Relaxed structures from a DFT study of interstitial H near the interface of Si4O5N2 on Si(001)

They can include metastable forms and reference structures, such as a clean host or a free molecule. Learned potentials proposed many of the starting structures, and made any amorphous part.

A periodic cell (H13N44O108Si308, charge +1), relaxed in HSE06:
473
Lattice="11.5491 11.5491 0 -11.5491 11.5491 0 -0.5436 -0.5228 28.8671" pbc="T T T"
O -0.637 7.289 0.166
O -0.629 18.841 0.165
O -11.162 11.345 0.325
O -8.265 11.305 0.335
O 3.302 11.317 0.344
O 0.389 11.354 0.325
Si -1.251 11.416 0.525
Si 10.296 11.421 0.544
Si -2.247 3.831 0.583
O 5.15 6.03 0.614
Si 4.942 11.248 0.639
Si -6.624 11.255 0.636
Si -2.251 15.375 0.586
O 5.123 17.581 0.6
Si 2.19 3.565 0.668
Si -6.995 7.542 0.662
Si 4.57 7.538 0.679
Si 2.196 15.102 0.67
Si -6.37 14.845 0.844
Si 5.183 14.834 0.838
Si -2.076 7.449 1.009
Si 2.272 7.583 1.045
Si -2.071 18.996 1.016
Si -9.713 11.348 1.148
Si 1.843 11.348 1.137
Si 2.264 19.13 1.065
O -5.964 8.094 1.791
Si -1.985 13.332 1.835
Si 9.565 13.34 1.843
O 5.561 8.076 1.853
Si 1.792 5.522 2.047
Si -1.994 9.576 1.979
Si 9.553 9.575 1.986
Si 5.46 16.793 2.041
Si -6.072 13.011 2.14
Si 5.483 13.007 2.145
Si -6.084 16.792 2.058
Si 1.792 17.061 2.051
Si -2.171 5.516 2.233
Si -9.71 13.379 2.246
Si 1.842 13.372 2.248
Si -2.169 17.06 2.236
Si -6.011 9.666 2.287
Si 5.533 9.663 2.304
Si 1.814 9.422 2.397
Si 1.81 20.973 2.41
Si -3.97 13.266 3.271
Si 7.58 13.269 3.277
Si -0.19 1.859 3.432
Si -4.163 5.603 3.419
Si -0.151 5.556 3.442
Si 7.613 9.649 3.406
Si -3.935 9.65 3.399
Si -0.191 13.406 3.427
Si -0.15 17.101 3.445
Si -4.157 17.151 3.429
Si 3.646 5.56 3.524
Si -0.211 9.452 3.531
Si 3.649 17.105 3.522
Si -0.215 21.002 3.541
Si -7.853 13.27 3.643
Si 3.7 13.27 3.645
Si -7.853 9.557 3.746
Si 3.687 9.564 3.753
Si -4.053 7.606 4.71
Si 7.498 7.606 4.717
Si -4.053 15.195 4.743
Si 7.494 15.199 4.741
Si -0.195 7.495 4.824
Si -0.185 11.446 4.795
Si 11.363 11.448 4.8
Si -3.968 11.481 4.826
Si 7.582 11.483 4.83
Si -0.196 19.04 4.827
Si -0.172 3.703 4.874
Si 3.696 7.513 4.886
Si -7.85 15.232 4.927
Si -0.173 15.247 4.875
Si 3.701 15.231 4.928
Si 3.699 19.058 4.885
Si -7.903 11.441 5.058
Si 3.642 11.445 5.064
Si -2.145 7.53 6.141
Si -2.144 19.078 6.147
Si -2.138 3.7 6.169
Si 1.747 3.682 6.246
Si 1.734 7.532 6.195
Si -5.908 7.553 6.191
Si 5.639 7.554 6.193
Si -5.89 11.425 6.228
Si -2.073 11.442 6.197
Si 5.658 11.425 6.23
Si 9.476 11.443 6.202
Si -5.905 15.219 6.223
Si -2.138 15.245 6.171
Si 1.747 15.23 6.245
Si 5.645 15.22 6.224
Si 1.736 19.08 6.194
Si -9.877 11.431 6.26
Si 1.667 11.434 6.262
Si -2.131 5.628 7.545
Si -2.105 9.477 7.512
Si 1.709 9.474 7.54
Si 9.445 9.477 7.515
Si -2.13 17.175 7.547
Si 1.711 21.022 7.54
Si 1.725 1.778 7.617
Si -5.9 5.625 7.558
Si 1.746 5.627 7.584
Si -5.93 9.48 7.556
Si 5.619 9.481 7.558
Si -5.923 13.315 7.598
Si -2.096 13.339 7.577
Si 1.724 13.328 7.619
Si 5.626 13.315 7.599
Si 9.452 13.342 7.577
Si -5.901 17.174 7.558
Si 1.747 17.175 7.584
Si -0.195 5.633 8.927
Si 3.699 5.633 8.918
Si -7.898 9.496 8.871
Si -4.009 9.489 8.911
Si -0.192 9.486 8.904
Si 3.649 9.497 8.872
Si 7.54 9.489 8.912
Si -7.869 13.302 8.923
Si -4.013 13.306 8.947
Si 3.68 13.302 8.923
Si 7.536 13.308 8.947
Si -0.194 17.18 8.928
Si 3.699 17.182 8.918
Si -0.19 21.035 8.904
Si -0.185 1.78 8.959
Si -4.015 5.631 8.951
Si -0.186 13.328 8.961
Si -4.015 17.179 8.951
Si -0.174 -0.161 10.31
Si -4.026 3.683 10.275
Si -0.172 3.697 10.292
Si -7.887 7.597 10.253
Si -4.016 7.583 10.28
Si -0.174 7.589 10.271
Si 3.661 7.598 10.253
Si 7.533 7.583 10.28
Si -7.887 11.381 10.283
Si -4.024 11.388 10.321
Si -0.175 11.388 10.312
Si 3.661 11.381 10.284
Si 7.526 11.389 10.321
Si -7.863 15.226 10.259
Si -4.025 15.231 10.274
Si -0.172 15.246 10.294
Si 3.686 15.226 10.261
Si -0.173 19.137 10.271
Si -2.109 3.647 11.612
Si 1.773 3.662 11.631
Si -2.085 7.61 11.625
Si 1.748 7.563 11.649
Si -5.965 7.663 11.605
Si 5.584 7.664 11.605
Si -5.948 15.234 11.623
Si -2.11 15.195 11.613
Si 1.773 15.209 11.633
Si 5.6 15.235 11.624
Si 1.748 19.11 11.649
Si -2.085 19.158 11.624
Si -9.785 11.38 11.682
Si -5.982 11.389 11.66
Si -2.092 11.395 11.681
Si 1.764 11.38 11.684
Si 5.567 11.391 11.66
Si 9.458 11.396 11.68
Si -2.064 5.617 12.834
Si -6.009 5.697 12.837
Si 5.54 5.696 12.835
Si -2.064 17.166 12.833
Si -2.103 1.765 13.048
Si 1.758 5.591 12.955
Si -5.981 13.31 13.01
Si 5.566 13.311 13.011
Si 1.76 17.14 12.957
Si 1.749 1.758 13.051
Si -9.744 9.463 13.073
Si -5.931 9.525 13.107
Si -2.1 9.496 13.072
Si 1.803 9.464 13.075
Si 5.617 9.526 13.106
Si 9.449 9.496 13.07
Si -2.103 13.313 13.051
Si 1.748 13.306 13.055
Si -4.031 5.778 14.026
Si -4.032 17.326 14.025
Si -0.209 5.444 14.24
Si -0.21 16.991 14.239
Si 3.699 5.676 14.294
Si 3.7 17.223 14.298
Si -0.181 1.715 14.429
Si -0.151 9.422 14.394
Si -4.066 13.277 14.374
Si -0.182 13.261 14.433
Si 7.483 13.281 14.371
Si -7.872 13.366 14.424
Si 3.676 13.363 14.429
Si -0.15 20.969 14.389
Si -7.835 9.458 14.518
Si 3.714 9.461 14.519
Si -3.992 9.626 14.511
Si 7.556 9.628 14.508
Si -4.219 3.867 15.274
Si -4.22 15.414 15.273
Si -0.122 7.366 15.523
Si -0.12 18.914 15.52
Si -4.015 7.543 15.577
Si 7.529 7.545 15.572
Si 3.608 3.813 15.73
Si 3.61 15.359 15.734
Si -0.266 3.62 15.821
Si -11.735 11.317 15.792
Si -0.185 11.317 15.802
Si -7.811 11.453 15.801
Si 3.734 11.452 15.809
Si -0.266 15.168 15.822
Si -7.804 7.47 15.861
Si 3.741 7.471 15.857
Si 7.615 11.542 16.046
Si -3.929 11.539 16.05
Si -2.483 3.864 16.737
Si -2.484 15.414 16.736
Si -2.062 7.078 16.765
Si -5.929 15.996 16.781
Si 5.621 15.995 16.784
Si -2.065 18.63 16.756
Si -5.76 6.795 16.939
Si 5.783 6.797 16.933
Si 1.695 6.879 16.911
Si 1.696 18.418 16.907
Si 1.702 4.379 17.045
Si 1.747 11.745 17.011
Si -9.801 11.751 16.994
H 1.727 13.245 17.005
H -9.823 13.251 16.993
Si 1.702 15.919 17.048
Si -5.974 11.513 17.303
Si 5.574 11.516 17.309
N -2.256 5.427 17.413
N -2.261 16.981 17.406
Si -1.872 11.511 17.467
Si 9.675 11.519 17.452
O -3.254 2.758 17.757
O -3.253 14.311 17.762
O 1.395 7.835 18.221
O -6.198 10.122 18.207
O 5.362 10.126 18.214
O 1.391 19.368 18.224
O -5.515 15.499 18.326
O 6.038 15.5 18.33
N -1.791 7.635 18.404
O -2.085 10.234 18.445
O 9.467 10.249 18.446
N -5.905 12.897 18.42
N 5.644 12.901 18.423
N -1.798 19.193 18.397
O -1.304 1.126 18.507
O 1.984 3.724 18.535
O -5.253 6.974 18.497
O 6.285 6.98 18.493
O -1.311 12.661 18.531
O 1.977 15.269 18.541
Si -4.652 14.15 18.589
Si 6.898 14.15 18.591
Si -1.85 6.013 18.944
Si -1.861 17.57 18.936
Si -9.701 11.518 19.325
Si 1.845 11.506 19.347
Si -2.165 8.941 19.409
Si -2.18 20.498 19.396
O -0.421 5.458 19.465
O -0.431 17.015 19.459
O -8.138 8.68 19.575
O 3.421 8.679 19.565
Si -7.125 9.951 19.55
Si 4.426 9.954 19.553
N -7.994 11.456 19.612
N 3.559 11.458 19.61
Si 1.816 8.379 19.675
Si 1.808 19.925 19.669
Si -7.011 12.878 19.78
Si 4.537 12.881 19.786
N 1.046 1.504 19.929
Si -4.405 7.065 19.877
N 1.044 13.046 19.939
Si -4.419 18.625 19.871
Si -0.679 1.345 20.003
Si 1.924 3.058 20.012
N -3.749 8.67 20.014
N 7.793 8.677 20.009
N -10.365 10.003 20.016
N 1.192 9.996 20.036
Si -0.68 12.867 20.029
Si 1.921 14.595 20.017
N -3.059 5.93 20.13
O -4.151 13.863 20.093
O 7.41 13.861 20.091
N -3.072 17.49 20.12
N -8.069 14.082 20.561
N 3.477 14.079 20.569
O 1.361 7.114 20.674
O -1.171 9.031 20.741
O 1.338 18.674 20.688
O -1.182 20.596 20.738
Si 0.449 5.719 20.812
O -6.141 9.713 20.809
O 5.408 9.717 20.816
O -4 11.247 20.819
O 7.557 11.248 20.836
Si 0.439 17.26 20.805
O -1.395 2.505 20.887
H -5.401 6.839 20.928
H 6.141 6.852 20.93
O -0.93 11.541 20.906
O 10.604 11.567 20.881
O -1.403 14.034 20.902
O 1.33 4.311 20.96
O 1.325 15.863 20.958
Si -4.538 9.743 21.068
Si 7.008 9.747 21.074
Si -0.112 21.769 21.108
Si -0.092 10.191 21.166
Si -4.508 12.738 21.223
Si 7.045 12.743 21.226
N -6.188 12.718 21.333
N 5.367 12.725 21.333
Si -2.521 5.654 21.731
Si -2.549 17.192 21.717
N -0.79 5.889 22.034
N -0.808 17.416 22.028
H -8.658 12.093 22.085
H 2.905 12.067 22.081
Si -7.671 13.178 22.056
Si 3.878 13.162 22.067
O -2.886 4.161 22.235
O -2.915 15.702 22.212
Si -2.286 2.669 22.254
Si -2.301 14.212 22.261
O -3.57 13.211 22.448
O 7.994 13.22 22.445
O -3.443 6.691 22.568
O -4.246 9.264 22.602
O 7.312 9.254 22.603
O -11.005 10.422 22.624
O -3.451 18.228 22.576
O 0.548 10.36 22.659
Si -4.316 7.814 23.315
Si 7.225 7.807 23.322
O -5.903 7.412 23.36
O 5.643 7.417 23.39
O -1.361 2.39 23.55
O -7.598 13.605 23.633
O 3.955 13.585 23.642
O -1.401 13.986 23.576
H 1.341 4.85 23.699
Si -0.593 6.177 23.725
H 1.38 16.452 23.675
Si -0.624 17.658 23.715
H 0.868 20.383 23.929
O -0.771 7.757 24.083
Si 1.006 10.883 24.149
Si -10.526 10.983 24.08
O -0.819 19.266 24.066
N 0.847 5.47 24.324
O -8.31 8.009 24.325
O 3.229 8.08 24.35
N 0.843 17.016 24.319
H -4.46 4.369 24.359
O -9.039 11.509 24.378
O 2.507 11.488 24.36
H -4.479 15.923 24.361
O -1.905 5.548 24.465
O -1.916 17.055 24.48
O 0.038 12.087 24.61
O 0.036 0.514 24.691
Si -6.803 7.474 24.693
Si 4.706 7.506 24.706
N 0.906 20.862 24.838
N -3.748 7.749 24.93
Si -7.944 12.626 24.914
Si 3.587 12.579 24.907
Si -1.074 13.198 24.943
N -3.702 19.306 24.928
Si -1.082 1.671 24.96
N 0.879 9.481 25.122
N -4.425 4.942 25.189
N -4.446 16.503 25.186
Si -3.167 6.095 25.324
Si -3.177 17.633 25.328
O -6.922 6.004 25.384
O 4.606 6.025 25.394
Si -0.643 8.757 25.357
O -6.64 11.819 25.414
O 4.913 11.798 25.418
Si -0.743 20.239 25.353
O -1.773 9.901 25.47
O 9.843 9.943 25.495
Si -9.287 8.396 25.553
Si 2.194 8.497 25.551
O -2.345 12.453 25.614
O 9.201 12.464 25.618
N -6.208 8.623 25.825
N 5.375 8.611 25.841
O -0.553 2.775 25.989
Si 1.342 5.553 25.974
Si -4.518 8.832 26.049
Si 7.05 8.826 26.05
N 7.275 10.546 26.039
N -4.294 10.551 26.047
O -0.552 14.305 25.991
Si 1.339 17.048 25.975
O -8.505 13.521 26.129
O 3.052 13.486 26.134
Si -5.795 5.123 26.191
O 1.815 7.075 26.231
Si -5.815 16.697 26.191
O 1.83 18.576 26.248
Si -2.659 11.007 26.271
Si 8.885 11.029 26.292
O 2.471 4.474 26.4
O 2.477 15.987 26.38
O -8.65 9.399 26.608
O -0.648 7.911 26.728
O 2.958 9.376 26.657
Si -5.635 11.469 26.663
Si 5.916 11.458 26.662
O -0.608 19.446 26.724
N -6.453 15.23 26.815
N 5.104 15.209 26.81
N -2.68 6.181 26.945
N -2.667 17.731 26.942
N -0.007 5.253 27.007
Si 3.411 14.816 27.021
Si -8.148 14.853 27.03
N -0.006 16.778 27.003
Si -7.141 9.116 27.173
Si 4.444 9.095 27.191
O -5.097 12.846 27.316
O 6.474 12.834 27.307
Si -0.404 3.618 27.36
O -5.25 6.022 27.438
Si -1.089 6.517 27.432
Si -0.41 15.133 27.36
O -5.236 17.584 27.432
Si -1.081 18.036 27.443
O -4.137 8.377 27.563
O 7.463 8.383 27.56
N -6.498 10.544 27.873
N 5.092 10.532 27.892
O -2.339 11.011 27.862
O 9.219 11.019 27.872
Si 6.073 14.284 27.949
Si -3.922 6.798 27.958
Si -5.485 14.301 27.954
Si -3.911 18.352 27.962
O 0.712 2.843 28.216
O -7.279 7.897 28.201
O 4.362 7.89 28.243
O 0.709 14.378 28.226
O -1.676 3.587 28.316
O -1.678 15.142 28.321
O -4.123 3.411 28.508
O -4.124 14.969 28.505
H 1.215 7.289 28.552
H 1.208 18.836 28.571
N -8.369 14.545 28.738
N 3.183 14.532 28.732

A periodic cell (H13N44O108Si308, net moment 1 μB), relaxed in HSE06:
473
Lattice="11.5491 11.5491 0 -11.5491 11.5491 0 -0.5436 -0.5228 28.8671" pbc="T T T"
O -0.634 7.281 0.162
O -0.636 18.829 0.16
O -8.249 11.317 0.349
O 3.3 11.317 0.349
O -11.159 11.351 0.331
O 0.39 11.352 0.331
Si -1.252 11.417 0.524
Si 10.298 11.416 0.524
Si -2.248 3.829 0.577
O 5.15 6.029 0.616
Si -6.608 11.247 0.636
Si 4.941 11.246 0.636
Si -2.25 15.377 0.575
O 5.149 17.577 0.617
Si 2.194 3.564 0.665
Si -6.976 7.537 0.68
Si 4.573 7.537 0.68
Si 2.195 15.112 0.666
Si -6.369 14.838 0.832
Si 5.18 14.837 0.835
Si -2.074 7.444 1.001
Si 2.274 7.583 1.044
Si -2.076 18.992 1
Si 2.274 19.132 1.045
Si -9.706 11.35 1.142
Si 1.843 11.35 1.141
Si -1.985 13.335 1.833
Si 9.565 13.335 1.832
O -5.994 8.073 1.862
O 5.556 8.073 1.862
Si 1.796 5.521 2.046
Si -1.993 9.572 1.975
Si 9.555 9.572 1.974
Si 1.796 17.07 2.046
Si -6.067 13.009 2.139
Si 5.482 13.007 2.14
Si -6.083 16.784 2.055
Si 5.466 16.784 2.056
Si -2.169 5.513 2.229
Si -9.707 13.378 2.244
Si 1.842 13.378 2.245
Si -2.168 17.061 2.228
Si -6.015 9.663 2.303
Si 5.534 9.664 2.303
Si 1.816 9.422 2.398
Si 1.816 20.971 2.399
Si -3.969 13.268 3.271
Si 7.581 13.268 3.271
Si -0.191 1.859 3.425
Si -4.155 5.599 3.426
Si -0.149 5.556 3.439
Si -3.931 9.648 3.4
Si 7.618 9.649 3.399
Si -0.191 13.408 3.425
Si -4.155 17.148 3.425
Si -0.149 17.104 3.438
Si 3.648 5.559 3.523
Si -0.211 9.452 3.529
Si 3.648 17.108 3.524
Si -0.212 21.001 3.529
Si -7.849 13.272 3.641
Si 3.7 13.272 3.642
Si -7.86 9.565 3.754
Si 3.689 9.565 3.753
Si -4.05 7.606 4.712
Si 7.499 7.606 4.711
Si -4.051 15.195 4.743
Si 7.498 15.195 4.743
Si -0.194 7.494 4.823
Si -0.185 11.447 4.793
Si 11.364 11.447 4.792
Si -3.967 11.482 4.825
Si 7.583 11.482 4.825
Si -0.194 19.043 4.822
Si -0.171 3.702 4.87
Si 3.698 7.513 4.885
Si -7.849 15.232 4.927
Si 3.701 15.232 4.927
Si -0.171 15.251 4.87
Si 3.698 19.062 4.886
Si -7.907 11.448 5.062
Si 3.642 11.447 5.062
Si -2.143 7.53 6.143
Si -2.143 19.079 6.143
Si -2.135 3.697 6.17
Si 1.747 3.682 6.244
Si 1.735 7.532 6.194
Si -5.907 7.554 6.191
Si 5.642 7.554 6.191
Si -5.89 11.425 6.227
Si -2.072 11.443 6.197
Si 5.659 11.425 6.227
Si 9.477 11.443 6.197
Si -5.903 15.22 6.223
Si -2.135 15.247 6.17
Si 1.747 15.231 6.244
Si 5.646 15.22 6.223
Si 1.735 19.081 6.194
Si -9.882 11.434 6.26
Si 1.667 11.434 6.261
Si -2.129 5.627 7.545
Si -2.104 9.478 7.513
Si 1.71 9.474 7.539
Si 9.445 9.478 7.512
Si -2.129 17.176 7.545
Si 1.71 21.023 7.539
Si 1.723 1.779 7.618
Si -5.9 5.626 7.557
Si 1.746 5.627 7.583
Si -5.93 9.481 7.556
Si 5.619 9.481 7.556
Si -5.922 13.314 7.598
Si -2.095 13.34 7.576
Si 1.723 13.329 7.618
Si 5.627 13.314 7.598
Si 9.454 13.34 7.576
Si -5.9 17.175 7.557
Si 1.746 17.176 7.583
Si -0.194 5.633 8.927
Si 3.7 5.633 8.918
Si -7.899 9.497 8.871
Si -4.009 9.49 8.911
Si -0.191 9.487 8.904
Si 3.65 9.497 8.871
Si 7.54 9.49 8.911
Si -7.869 13.301 8.922
Si -4.013 13.307 8.946
Si 3.68 13.302 8.923
Si 7.537 13.307 8.947
Si -0.194 17.182 8.927
Si 3.699 17.182 8.918
Si -0.191 21.036 8.904
Si -0.186 1.78 8.961
Si -4.014 5.631 8.951
Si -0.185 13.329 8.961
Si -4.014 17.18 8.951
Si -0.174 -0.161 10.312
Si -4.026 3.682 10.275
Si -0.173 3.698 10.293
Si -7.888 7.598 10.253
Si -4.016 7.583 10.28
Si -0.173 7.589 10.271
Si 3.661 7.598 10.253
Si 7.533 7.583 10.28
Si -7.888 11.381 10.284
Si -4.023 11.389 10.322
Si -0.174 11.388 10.312
Si 3.661 11.381 10.285
Si 7.526 11.389 10.322
Si -7.863 15.226 10.26
Si -4.025 15.231 10.275
Si -0.172 15.247 10.294
Si 3.686 15.227 10.26
Si -0.173 19.138 10.271
Si -2.11 3.647 11.614
Si 1.773 3.661 11.632
Si -2.085 7.61 11.626
Si -5.966 7.664 11.606
Si 5.584 7.664 11.605
Si -5.949 15.234 11.624
Si -2.109 15.196 11.613
Si 1.773 15.21 11.633
Si 5.6 15.235 11.625
Si -2.085 19.159 11.625
Si 1.748 7.563 11.65
Si -9.785 11.38 11.684
Si -5.982 11.39 11.661
Si -2.091 11.396 11.682
Si 1.764 11.38 11.685
Si 5.567 11.39 11.661
Si 9.458 11.396 11.682
Si 1.748 19.112 11.65
Si -2.064 5.617 12.835
Si -6.009 5.697 12.838
Si 5.54 5.696 12.837
Si -2.064 17.166 12.834
Si 1.759 5.591 12.956
Si -5.983 13.311 13.013
Si 5.566 13.311 13.013
Si 1.759 17.14 12.957
Si -2.103 1.765 13.051
Si 1.748 1.759 13.053
Si -9.746 9.463 13.076
Si -5.932 9.525 13.109
Si -2.1 9.496 13.073
Si 1.803 9.463 13.076
Si 5.617 9.526 13.109
Si 9.449 9.496 13.073
Si -2.102 13.314 13.05
Si 1.748 13.307 13.054
Si -4.031 5.778 14.027
Si -4.031 17.327 14.026
Si -0.21 5.442 14.241
Si -0.21 16.992 14.241
Si 3.699 5.675 14.297
Si 3.698 17.226 14.299
Si -0.181 1.713 14.433
Si -0.151 9.422 14.395
Si -4.065 13.279 14.374
Si -0.181 13.262 14.434
Si 7.483 13.279 14.374
Si -7.875 13.366 14.427
Si 3.675 13.365 14.429
Si -0.151 20.97 14.394
Si -7.836 9.46 14.522
Si 3.713 9.46 14.521
Si -3.992 9.628 14.511
Si 7.557 9.628 14.511
Si -4.219 3.866 15.274
Si -4.219 15.415 15.274
Si -0.121 7.364 15.523
Si -0.122 18.913 15.523
Si -4.015 7.544 15.576
Si 7.533 7.544 15.575
Si 3.607 3.813 15.734
Si 3.607 15.362 15.735
Si -0.266 3.619 15.824
Si -11.735 11.317 15.801
Si -0.185 11.318 15.801
Si -7.819 11.455 15.806
Si 3.732 11.452 15.809
Si -0.266 15.169 15.825
Si -7.808 7.471 15.864
Si 3.743 7.47 15.861
Si -3.93 11.542 16.051
Si 7.617 11.541 16.052
Si -2.484 3.863 16.739
Si -2.484 15.413 16.74
Si -2.061 7.077 16.766
Si -5.928 15.996 16.782
Si 5.621 15.997 16.783
Si -2.064 18.628 16.765
Si -5.761 6.797 16.938
Si 5.788 6.796 16.938
Si 1.695 6.876 16.915
Si 1.692 18.427 16.917
Si -9.805 11.741 17.013
Si 1.746 11.743 17.013
H -9.826 13.241 17.006
H 1.726 13.242 17.004
Si 1.701 4.373 17.053
Si 1.701 15.923 17.054
Si -5.977 11.519 17.302
Si 5.572 11.516 17.308
N -2.257 5.427 17.411
N -2.258 16.978 17.411
Si -1.871 11.513 17.468
Si 9.677 11.514 17.467
O -3.256 2.757 17.757
O -3.256 14.307 17.758
O 1.393 7.836 18.221
O -6.195 10.123 18.194
O 5.356 10.122 18.206
O 1.381 19.383 18.222
O -5.512 15.499 18.326
O 6.037 15.5 18.327
N -1.787 7.635 18.401
O -2.077 10.232 18.441
O 9.465 10.235 18.442
N -5.908 12.899 18.42
N 5.641 12.9 18.421
N -1.793 19.187 18.401
O -1.309 1.115 18.527
O 1.979 3.714 18.539
O -5.25 6.978 18.492
O 6.297 6.977 18.492
O -1.31 12.662 18.531
O 1.978 15.263 18.539
Si -4.654 14.148 18.592
Si 6.896 14.148 18.591
Si -1.852 6.013 18.945
Si -1.854 17.565 18.945
Si 1.844 11.504 19.35
Si -2.16 8.941 19.409
Si -9.706 11.503 19.35
Si -2.167 20.492 19.409
O -0.423 5.456 19.463
O -8.132 8.675 19.539
Si -7.124 9.949 19.537
Si 4.426 9.95 19.55
O -0.424 17.009 19.462
O 3.42 8.675 19.562
N -7.992 11.453 19.603
N 3.558 11.454 19.607
Si 1.814 8.376 19.677
Si 1.812 19.926 19.676
Si -7.014 12.876 19.785
Si 4.535 12.878 19.786
N 1.044 1.493 19.938
Si -4.406 7.071 19.876
N 1.043 13.042 19.939
Si -4.409 18.621 19.877
Si -0.681 1.319 20.029
Si 1.92 3.046 20.019
N -3.743 8.673 20.009
N 7.798 8.675 20.011
N -10.36 9.994 20.04
N 1.192 9.993 20.038
Si -0.681 12.867 20.032
Si 1.918 14.595 20.02
N -3.063 5.935 20.125
O -4.148 13.861 20.092
O 7.403 13.861 20.091
N -3.064 17.486 20.125
N -8.071 14.076 20.565
N 3.476 14.076 20.567
O 1.358 7.109 20.671
O -1.167 9.029 20.74
O 1.359 18.658 20.672
O -1.173 20.58 20.739
Si 0.443 5.713 20.814
O -6.131 9.709 20.787
O 5.41 9.715 20.807
O -3.993 11.248 20.825
O 7.553 11.249 20.825
Si 0.443 17.263 20.814
O -1.401 2.485 20.901
H -5.408 6.849 20.922
H 6.138 6.847 20.923
O -0.93 11.537 20.903
O 10.614 11.539 20.897
O -1.402 14.032 20.903
O 1.322 4.304 20.96
O 1.32 15.854 20.959
Si -4.534 9.744 21.066
Si 7.011 9.746 21.072
Si -0.091 10.19 21.169
Si -4.507 12.739 21.227
Si 7.042 12.74 21.227
Si -0.097 21.741 21.169
N -6.187 12.716 21.332
N 5.363 12.72 21.332
Si -2.535 5.654 21.731
Si -2.535 17.204 21.731
N -0.8 5.887 22.03
N -0.8 17.436 22.03
H -8.652 12.071 22.079
H 2.902 12.069 22.081
Si -7.674 13.162 22.066
Si 3.876 13.163 22.068
O -2.906 4.159 22.214
O -2.907 15.709 22.213
Si -2.296 2.67 22.264
H -8.342 9.572 22.268
Si -2.299 14.219 22.265
O -3.569 13.218 22.449
O 7.983 13.218 22.448
O -3.467 6.688 22.56
O -4.252 9.258 22.597
O 7.304 9.261 22.602
O -3.465 18.238 22.56
O -11.021 10.369 22.666
O 0.55 10.362 22.66
Si -4.337 7.81 23.318
Si 7.216 7.812 23.32
O -5.923 7.425 23.378
O 5.63 7.429 23.374
O -1.393 2.434 23.573
O -7.596 13.588 23.639
O 3.953 13.589 23.64
O -1.395 13.986 23.574
H 1.253 4.744 23.728
Si -0.596 6.171 23.721
H 1.262 16.304 23.727
Si -0.597 17.72 23.722
O -0.757 7.75 24.087
O -0.76 19.3 24.084
Si -10.547 10.886 24.157
Si 1.007 10.886 24.153
N 0.847 5.461 24.311
O 3.226 8.084 24.348
H -4.477 15.927 24.347
N 0.847 17.013 24.314
H -4.472 4.373 24.353
O -1.914 5.545 24.45
O -8.325 8.068 24.362
O -9.049 11.497 24.367
O 2.506 11.495 24.364
O -1.914 17.093 24.451
O 0.039 0.541 24.622
O 0.04 12.09 24.61
Si -6.842 7.503 24.707
Si 4.706 7.51 24.7
Si -1.07 1.658 24.949
N -3.732 7.75 24.921
Si -7.969 12.591 24.912
Si 3.582 12.591 24.912
Si -1.068 13.205 24.946
N -3.73 19.3 24.923
N 0.88 9.483 25.123
N 0.88 21.029 25.124
N -4.436 4.951 25.18
N -4.441 16.502 25.175
Si -3.17 6.094 25.316
Si -3.172 17.642 25.316
O -6.937 6.022 25.39
O 4.608 6.027 25.383
Si -0.641 8.756 25.359
O -6.647 11.809 25.425
O 4.905 11.811 25.426
Si -0.644 20.303 25.357
Si 2.193 8.494 25.549
O -1.765 9.904 25.47
O 9.784 9.906 25.469
Si -9.359 8.489 25.558
O -2.338 12.459 25.618
O 9.208 12.461 25.618
N -6.18 8.617 25.839
N 5.37 8.617 25.837
O -0.545 2.767 25.988
Si 1.34 5.542 25.964
Si -4.499 8.832 26.044
Si 7.05 8.831 26.044
N -4.284 10.554 26.042
N 7.265 10.553 26.043
O -0.54 14.311 25.987
Si 1.338 17.09 25.968
O -8.506 13.51 26.129
O 3.043 13.509 26.129
Si -5.807 5.141 26.182
O 1.804 7.068 26.216
Si -5.812 16.695 26.177
O 1.799 18.615 26.228
Si -2.654 11.012 26.269
Si 8.895 11.012 26.268
O 2.471 4.467 26.391
O 2.471 16.015 26.393
O -0.649 7.91 26.73
O -8.599 9.363 26.671
O 2.951 9.363 26.667
Si -5.634 11.464 26.662
Si 5.916 11.463 26.663
O -0.655 19.454 26.726
N -6.453 15.228 26.806
N 5.098 15.224 26.809
N -2.675 6.169 26.937
N -2.679 17.714 26.938
N -0.004 5.246 27.005
Si -8.147 14.842 27.016
Si 3.403 14.841 27.017
N -0.007 16.791 27.006
Si -7.104 9.095 27.191
Si 4.444 9.095 27.189
O -5.089 12.846 27.308
O 6.462 12.843 27.312
Si -0.405 3.608 27.353
O -5.244 6.026 27.432
Si -1.087 6.509 27.426
Si -0.405 15.152 27.352
O -5.248 17.578 27.428
Si -1.09 18.054 27.425
O -4.098 8.379 27.556
O 7.45 8.378 27.556
Si -3.914 6.798 27.947
N -6.463 10.536 27.892
N 5.086 10.535 27.892
O -2.332 11.014 27.861
O 9.219 11.014 27.861
Si -5.484 14.3 27.94
Si 6.067 14.296 27.943
Si -3.918 18.346 27.946
O 0.706 2.841 28.225
O 4.368 7.895 28.25
O 0.707 14.389 28.227
O -1.678 3.586 28.312
O -7.179 7.894 28.25
O -1.68 15.127 28.309
O -4.128 3.419 28.51
O -4.13 14.97 28.509
H 1.216 7.29 28.552
H 1.213 18.839 28.554
N -8.368 14.545 28.731
N 3.182 14.543 28.732
